Relaxed structures from a DFT study of Ni on Si's site at the 30° Shockley partial in Si (Fd-3m)

They can include metastable forms and reference structures, such as a clean host or a free molecule. Learned potentials proposed many of the starting structures, and made any amorphous part.

The defect in the perfect supercell (NiSi575, charge +2), relaxed in r2SCAN:
576
Lattice="20.0042 -18.8602 0 20.0042 18.8602 0 0 0 15.3993" pbc="T T T"
Si 20.007 -16.499 0
Si 22.23 -15.715 0
Si 15.562 -13.354 0
Si 22.23 -13.357 -0.001
Si 17.786 -12.571 0
Si 24.455 -12.572 0
Si 11.114 -10.214 0
Si 17.786 -10.213 -0.001
Si 13.338 -9.431 0
Si 20.01 -9.427 0
Si 26.684 -9.424 0.003
Si 13.338 -7.072 0
Si 20.011 -7.07 -0.001
Si 8.889 -6.29 0
Si 15.562 -6.288 0
Si 22.235 -6.284 -0.001
Si 8.889 -3.932 0
Si 15.56 -3.93 0
Si 22.228 -3.927 0
Si 35.566 -3.921 0.008
Si 4.444 -3.146 0
Si 11.113 -3.149 0
Si 17.782 -3.143 0
Si 24.45 -3.14 0.001
Si 31.106 -3.144 0.023
Si 4.444 -0.788 0
Si 11.113 -0.791 0
Si 17.782 -0.785 0
Si 24.448 -0.783 0
Si 37.788 -0.781 0.002
Si 0.004 0.003 0
Si 6.667 -0.006 0
Si 13.336 -0.008 0
Si 20.004 0.001 0
Si 26.669 0.003 0.002
Si 33.344 0.004 0.006
Si 13.337 2.349 0.002
Si 6.665 2.352 0
Si 20.004 2.358 0.001
Si 26.67 2.361 0.001
Si 33.343 2.368 0.001
Si 8.888 3.13 0
Si 15.559 3.134 0.002
Si 22.226 3.144 0.001
Si 28.892 3.144 0.002
Si 35.567 3.147 0.001
Si 8.885 5.488 0.003
Si 15.563 5.492 0.003
Si 22.226 5.501 0.001
Si 28.895 5.504 0
Si 11.111 6.249 0.002
Si 17.782 6.283 0
Si 24.448 6.287 0.001
Si 31.118 6.286 0.001
Si 11.104 8.605 0.014
Si 17.783 8.641 -0.001
Si 24.447 8.644 0.001
Si 20.004 9.431 0
Si 26.67 9.429 0.001
Si 20 11.788 0
Si 26.669 11.786 0
Si 22.223 12.574 0.001
Si 22.225 14.931 0
Si 17.787 15.721 0
Si 18.897 -15.713 1.925
Si 18.897 -13.355 1.925
Si 25.56 -13.363 1.926
Si 14.45 -12.572 1.925
Si 21.12 -12.571 1.924
Si 14.451 -10.213 1.925
Si 21.122 -10.213 1.923
Si 27.784 -10.223 1.928
Si 10.001 -9.432 1.926
Si 16.674 -9.429 1.925
Si 23.347 -9.427 1.923
Si 10.001 -7.074 1.926
Si 16.675 -7.071 1.924
Si 23.358 -7.071 1.916
Si 30.005 -7.076 1.93
Si 12.225 -6.289 1.926
Si 18.898 -6.285 1.925
Si 25.588 -6.284 1.915
Si 32.213 -6.281 1.875
Si 5.554 -3.932 1.925
Si 12.225 -3.931 1.925
Si 18.895 -3.927 1.925
Si 25.562 -3.928 1.924
Si 32.236 -3.924 1.932
Si 7.778 -3.148 1.925
Si 14.448 -3.147 1.925
Si 21.117 -3.141 1.925
Si 27.782 -3.141 1.929
Si 34.454 -3.136 1.928
Si 1.111 -0.785 1.925
Si 7.778 -0.79 1.925
Si 14.448 -0.789 1.926
Si 21.115 -0.784 1.925
Si 27.782 -0.783 1.924
Si 34.457 -0.778 1.93
Si 3.334 -0.001 1.925
Si 10.001 -0.007 1.925
Si 16.67 -0.002 1.926
Si 23.337 0.002 1.926
Si 30.003 0 1.932
Si 36.679 0.006 1.926
Si 3.333 2.356 1.925
Si 10 2.351 1.926
Si 16.671 2.356 1.927
Si 23.337 2.359 1.926
Si 30.009 2.362 1.923
Si 36.678 2.363 1.927
Si 5.556 3.139 1.925
Si 12.224 3.131 1.926
Si 18.892 3.143 1.926
Si 25.559 3.145 1.926
Si 32.23 3.146 1.927
Si 12.223 5.489 1.93
Si 18.893 5.501 1.926
Si 25.559 5.502 1.926
Si 32.231 5.505 1.925
Si 7.778 6.28 1.926
Si 14.438 6.29 1.914
Si 21.114 6.287 1.926
Si 27.782 6.286 1.926
Si 21.113 8.644 1.925
Si 27.782 8.644 1.926
Si 14.449 8.657 1.933
Si 10 9.427 1.928
Si 16.666 9.439 1.915
Si 23.335 9.43 1.926
Si 16.634 11.793 1.909
Si 23.333 11.787 1.926
Si 18.869 12.579 1.911
Si 25.557 12.571 1.926
Si 18.891 14.934 1.926
Si 21.115 15.718 1.924
Si 22.228 -15.716 3.85
Si 22.228 -13.359 3.85
Si 17.786 -12.57 3.85
Si 24.45 -12.575 3.85
Si 11.115 -10.215 3.85
Si 17.787 -10.213 3.849
Si 24.452 -10.218 3.849
Si 13.339 -9.43 3.85
Si 20.011 -9.428 3.849
Si 13.34 -7.072 3.85
Si 20.015 -7.071 3.846
Si 26.676 -7.075 3.85
Si 22.241 -6.285 3.844
Si 8.889 -3.932 3.85
Si 15.561 -3.93 3.85
Si 22.23 -3.928 3.849
Si 4.443 -3.146 3.849
Si 11.113 -3.148 3.85
Si 24.451 -3.143 3.85
Si 4.443 -0.788 3.85
Si 11.113 -0.79 3.85
Si 24.45 -0.785 3.849
Si 0.002 0.003 3.85
Si 6.667 -0.005 3.849
Si 6.666 2.353 3.85
Si 26.672 2.358 3.85
Si 8.889 3.137 3.85
Si 15.553 3.148 3.846
Si 15.554 5.512 3.848
Si 28.897 5.501 3.849
Si 17.776 6.291 3.848
Si 17.774 8.649 3.849
Si 13.324 9.438 3.848
Si 19.997 9.434 3.847
Si 13.335 11.793 3.829
Si 19.983 11.79 3.843
Si 15.55 12.582 3.845
Si 22.212 12.575 3.845
Si 22.223 14.931 3.85
Si 20.006 -16.5 3.85
Si 15.563 -13.355 3.85
Si 26.673 -9.432 3.85
Si 8.887 -6.29 3.851
Si 15.564 -6.288 3.85
Si 28.895 -6.285 3.853
Si 28.896 -3.929 3.85
Si 35.565 -3.922 3.852
Si 17.783 -3.142 3.851
Si 31.116 -3.142 3.854
Si 17.782 -0.784 3.852
Si 31.121 -0.783 3.852
Si 37.788 -0.781 3.851
Si 13.336 -0.006 3.85
Si 20.004 0.001 3.851
Si 26.672 0.001 3.851
Si 33.342 0.005 3.852
Si 13.335 2.352 3.851
Si 20.003 2.359 3.851
Si 33.344 2.363 3.851
Si 22.225 3.145 3.851
Si 28.894 3.142 3.851
Si 35.566 3.148 3.851
Si 8.888 5.494 3.851
Si 22.225 5.502 3.851
Si 11.11 6.28 3.851
Si 24.447 6.288 3.851
Si 31.119 6.287 3.85
Si 11.109 8.637 3.851
Si 24.445 8.645 3.851
Si 26.669 9.428 3.851
Si 26.667 11.786 3.852
Si 17.782 15.722 3.85
Si 18.895 -15.713 5.775
Si 18.896 -13.356 5.774
Si 25.56 -13.363 5.774
Si 14.451 -12.57 5.775
Si 21.118 -12.572 5.774
Si 14.452 -10.213 5.774
Si 21.119 -10.215 5.774
Si 27.783 -10.221 5.774
Si 10.002 -9.431 5.775
Si 16.676 -9.428 5.774
Si 23.342 -9.429 5.774
Si 10.002 -7.073 5.774
Si 16.68 -7.071 5.774
Si 23.343 -7.073 5.774
Si 30.007 -7.075 5.774
Si 12.226 -6.289 5.774
Si 18.905 -6.286 5.774
Si 25.564 -6.285 5.774
Si 32.222 -6.282 5.775
Si 5.553 -3.932 5.774
Si 12.226 -3.931 5.774
Si 18.897 -3.928 5.774
Si 25.562 -3.929 5.774
Si 32.232 -3.926 5.775
Si 7.777 -3.148 5.774
Si 14.449 -3.146 5.774
Si 21.119 -3.143 5.774
Si 27.783 -3.142 5.775
Si 34.451 -3.137 5.775
Si 1.111 -0.784 5.774
Si 7.777 -0.79 5.774
Si 14.448 -0.788 5.774
Si 21.117 -0.785 5.774
Si 27.784 -0.785 5.775
Si 34.455 -0.78 5.775
Si 3.334 -0.001 5.774
Si 10 -0.006 5.774
Si 16.668 0.005 5.774
Si 23.339 0 5.775
Si 30.005 0.002 5.775
Si 36.677 0.005 5.775
Si 3.334 2.356 5.774
Si 10 2.352 5.774
Si 16.667 2.367 5.774
Si 23.338 2.358 5.775
Si 30.009 2.359 5.775
Si 36.677 2.362 5.775
Si 5.556 3.14 5.774
Si 12.222 3.137 5.774
Si 18.89 3.148 5.775
Si 25.56 3.144 5.775
Si 32.23 3.147 5.775
Si 12.222 5.495 5.774
Si 18.888 5.506 5.775
Si 25.56 5.501 5.775
Si 32.232 5.504 5.775
Si 7.778 6.282 5.774
Si 14.44 6.291 5.775
Si 21.111 6.291 5.775
Si 27.784 6.284 5.775
Si 14.445 8.649 5.775
Si 21.107 8.648 5.775
Si 27.784 8.643 5.775
Si 9.998 9.428 5.774
Si 16.664 9.436 5.775
Si 23.331 9.432 5.775
Si 16.662 11.792 5.775
Si 23.321 11.788 5.775
Si 18.883 12.578 5.775
Si 25.549 12.572 5.775
Si 18.892 14.935 5.775
Si 21.115 15.719 5.775
Si 20.006 -16.5 7.699
Si 22.229 -15.716 7.699
Si 15.563 -13.355 7.699
Si 22.228 -13.359 7.699
Si 17.786 -12.57 7.7
Si 24.451 -12.575 7.698
Si 11.115 -10.214 7.699
Si 17.787 -10.213 7.7
Si 24.452 -10.218 7.698
Si 13.339 -9.43 7.699
Si 20.011 -9.427 7.7
Si 26.673 -9.431 7.697
Si 13.34 -7.072 7.699
Si 20.015 -7.071 7.703
Si 26.676 -7.074 7.698
Si 8.887 -6.29 7.698
Si 15.564 -6.287 7.698
Si 22.241 -6.285 7.704
Si 28.894 -6.285 7.694
Si 8.889 -3.932 7.699
Si 15.561 -3.93 7.699
Si 22.23 -3.928 7.7
Si 28.896 -3.928 7.699
Si 35.565 -3.922 7.698
Si 4.443 -3.145 7.7
Si 11.113 -3.148 7.699
Si 17.783 -3.142 7.698
Si 24.451 -3.142 7.699
Si 31.116 -3.141 7.696
Si 4.444 -0.788 7.699
Si 11.113 -0.79 7.699
Si 17.782 -0.784 7.697
Si 24.45 -0.785 7.7
Si 31.121 -0.783 7.698
Si 37.788 -0.781 7.699
Si 0.002 0.003 7.699
Si 6.667 -0.004 7.699
Si 13.336 -0.006 7.699
Si 20.004 0.002 7.698
Si 26.672 0.001 7.698
Si 33.342 0.006 7.698
Si 6.666 2.353 7.699
Si 13.336 2.352 7.697
Si 20.004 2.359 7.698
Si 26.672 2.359 7.7
Si 33.344 2.363 7.699
Si 8.889 3.137 7.699
Si 15.554 3.148 7.702
Si 22.226 3.145 7.699
Si 28.895 3.142 7.699
Si 35.566 3.148 7.699
Si 8.889 5.494 7.698
Si 15.554 5.512 7.701
Si 22.225 5.503 7.698
Si 28.897 5.501 7.701
Si 11.11 6.28 7.698
Si 17.777 6.291 7.702
Si 24.447 6.288 7.699
Si 31.119 6.288 7.699
Si 11.109 8.637 7.697
Si 17.774 8.649 7.701
Si 24.446 8.645 7.699
Si 13.324 9.438 7.702
Si 19.997 9.434 7.703
Si 26.669 9.429 7.699
Si 13.335 11.792 7.721
Si 19.983 11.79 7.707
Si 26.667 11.786 7.697
Si 15.55 12.582 7.705
Si 22.212 12.575 7.704
Si 22.224 14.931 7.7
Si 17.782 15.722 7.7
Si 18.897 -15.713 9.624
Si 18.897 -13.355 9.624
Si 25.56 -13.363 9.623
Si 14.45 -12.571 9.624
Si 21.121 -12.57 9.624
Si 14.451 -10.213 9.624
Si 21.122 -10.213 9.625
Si 27.784 -10.222 9.62
Si 10.002 -9.432 9.624
Si 16.674 -9.428 9.624
Si 23.347 -9.427 9.625
Si 10.001 -7.073 9.623
Si 16.675 -7.071 9.624
Si 23.358 -7.071 9.632
Si 30.004 -7.076 9.617
Si 12.225 -6.289 9.623
Si 18.898 -6.284 9.624
Si 25.588 -6.283 9.633
Si 5.555 -3.931 9.624
Si 12.225 -3.931 9.624
Si 18.895 -3.927 9.623
Si 25.562 -3.927 9.625
Si 32.236 -3.923 9.619
Si 7.778 -3.147 9.624
Si 14.448 -3.147 9.623
Si 21.117 -3.141 9.624
Si 27.782 -3.141 9.62
Si 34.454 -3.135 9.622
Si 1.111 -0.785 9.624
Si 7.778 -0.789 9.624
Si 14.448 -0.789 9.623
Si 21.116 -0.784 9.623
Si 27.782 -0.783 9.625
Si 34.457 -0.778 9.62
Si 3.334 -0.001 9.624
Si 10.001 -0.007 9.624
Si 16.67 -0.002 9.622
Si 23.337 0.002 9.623
Si 30.004 0 9.619
Si 36.679 0.006 9.624
Si 3.334 2.357 9.624
Si 10.001 2.351 9.623
Si 16.671 2.356 9.622
Si 23.337 2.36 9.624
Si 30.009 2.362 9.627
Si 36.679 2.363 9.623
Si 5.557 3.14 9.623
Si 12.224 3.131 9.623
Si 18.892 3.143 9.623
Si 25.559 3.145 9.623
Si 32.23 3.146 9.623
Si 12.223 5.489 9.618
Si 18.893 5.501 9.623
Si 25.559 5.503 9.624
Si 32.231 5.506 9.624
Si 7.778 6.28 9.622
Si 14.438 6.289 9.635
Si 21.114 6.288 9.624
Si 27.782 6.287 9.624
Si 21.113 8.645 9.624
Si 27.782 8.645 9.624
Si 14.449 8.656 9.616
Si 10 9.427 9.62
Si 16.666 9.439 9.635
Si 23.335 9.431 9.624
Si 16.633 11.793 9.641
Si 23.333 11.788 9.624
Si 18.869 12.579 9.639
Si 25.557 12.572 9.623
Si 18.891 14.934 9.624
Si 21.115 15.718 9.625
Si 32.212 -6.281 9.675
Si 20.007 -16.499 11.549
Si 22.231 -15.714 11.549
Si 15.562 -13.354 11.549
Si 22.231 -13.357 11.549
Si 17.786 -12.571 11.549
Si 24.456 -12.572 11.548
Si 11.114 -10.214 11.549
Si 17.786 -10.213 11.549
Si 13.338 -9.431 11.549
Si 20.01 -9.427 11.549
Si 26.685 -9.424 11.545
Si 13.338 -7.072 11.549
Si 20.011 -7.07 11.549
Si 8.889 -6.29 11.549
Si 15.562 -6.288 11.549
Si 22.236 -6.283 11.549
Si 8.89 -3.932 11.549
Si 15.56 -3.93 11.549
Si 22.228 -3.926 11.549
Si 35.565 -3.922 11.543
Si 4.445 -3.145 11.549
Si 11.113 -3.149 11.549
Si 17.783 -3.143 11.549
Si 24.45 -3.14 11.548
Si 31.106 -3.144 11.53
Si 4.444 -0.788 11.549
Si 11.113 -0.791 11.548
Si 17.782 -0.785 11.548
Si 24.448 -0.782 11.549
Si 37.789 -0.781 11.548
Si 0.004 0.003 11.549
Si 6.667 -0.006 11.549
Si 13.336 -0.008 11.548
Si 20.004 0.001 11.549
Si 26.669 0.004 11.548
Si 33.344 0.004 11.545
Si 13.337 2.349 11.547
Si 6.665 2.352 11.548
Si 20.004 2.358 11.549
Si 26.67 2.361 11.549
Si 33.343 2.368 11.548
Si 8.888 3.131 11.549
Si 15.559 3.134 11.547
Si 22.226 3.145 11.549
Si 28.892 3.144 11.548
Si 35.568 3.147 11.548
Si 8.885 5.488 11.545
Si 15.563 5.492 11.546
Si 22.226 5.502 11.549
Si 28.895 5.504 11.549
Si 11.111 6.25 11.547
Si 17.782 6.284 11.55
Si 24.448 6.288 11.549
Si 31.118 6.287 11.549
Si 11.104 8.605 11.534
Si 24.447 8.645 11.549
Si 26.671 9.429 11.549
Si 20 11.788 11.549
Si 26.669 11.787 11.549
Si 22.224 12.574 11.549
Si 22.225 14.931 11.549
Si 24.456 -10.214 11.551
Si 26.708 -7.069 11.568
Si 28.958 -6.281 11.563
Si 28.889 -3.923 11.551
Si 31.121 -0.764 11.554
Si 17.783 8.641 11.551
Si 13.317 9.41 11.578
Si 20.004 9.431 11.55
Si 13.276 11.796 11.647
Si 15.514 12.581 11.594
Si 17.786 15.721 11.55
Si 18.897 -15.715 13.474
Si 18.895 -13.356 13.474
Si 25.566 -13.352 13.474
Si 14.45 -12.572 13.474
Si 21.12 -12.572 13.474
Si 14.45 -10.213 13.474
Si 21.119 -10.213 13.474
Si 27.779 -10.207 13.473
Si 10.002 -9.432 13.474
Si 16.674 -9.429 13.474
Si 23.345 -9.427 13.474
Si 10.001 -7.073 13.474
Si 16.674 -7.071 13.474
Si 23.347 -7.07 13.474
Si 30.131 -7.061 13.472
Si 12.225 -6.289 13.474
Si 18.898 -6.285 13.474
Si 25.575 -6.281 13.474
Si 5.555 -3.932 13.474
Si 12.225 -3.931 13.474
Si 18.894 -3.927 13.474
Si 25.559 -3.924 13.474
Si 32.229 -3.754 13.477
Si 7.778 -3.149 13.474
Si 14.448 -3.147 13.474
Si 21.116 -3.141 13.474
Si 27.78 -3.137 13.474
Si 34.475 -3.142 13.475
Si 1.113 -0.783 13.474
Si 7.777 -0.791 13.474
Si 14.448 -0.789 13.474
Si 21.115 -0.784 13.474
Si 27.778 -0.78 13.474
Si 34.449 -0.762 13.475
Si 3.337 0.002 13.474
Si 10.001 -0.009 13.474
Si 16.67 -0.003 13.474
Si 23.337 0.002 13.474
Si 30 0.003 13.475
Si 36.683 0.003 13.475
Si 9.999 2.348 13.474
Si 3.337 2.362 13.474
Si 16.671 2.356 13.474
Si 23.337 2.36 13.474
Si 30.006 2.366 13.475
Si 36.674 2.365 13.474
Si 5.563 3.145 13.474
Si 12.224 3.124 13.474
Si 18.893 3.142 13.474
Si 25.559 3.145 13.475
Si 32.23 3.144 13.475
Si 12.224 5.48 13.474
Si 18.894 5.499 13.475
Si 25.559 5.503 13.474
Si 32.231 5.505 13.474
Si 7.794 6.287 13.474
Si 14.449 6.252 13.474
Si 21.116 6.287 13.475
Si 27.782 6.286 13.475
Si 14.464 8.608 13.474
Si 21.115 8.644 13.475
Si 27.782 8.645 13.474
Si 10.037 9.413 13.474
Si 16.673 9.429 13.475
Si 23.337 9.43 13.474
Ni 12.231 10.947 13.476
Si 16.675 11.786 13.475
Si 23.333 11.787 13.474
Si 18.896 12.577 13.474
Si 25.558 12.571 13.474
Si 18.894 14.934 13.475
Si 21.118 15.72 13.474
Si 13.278 11.799 15.302
Si 24.455 -10.214 15.396
Si 26.709 -7.069 15.379
Si 28.959 -6.281 15.383
Si 28.888 -3.924 15.397
Si 31.121 -0.764 15.396
Si 13.317 9.412 15.369
Si 15.516 12.581 15.356
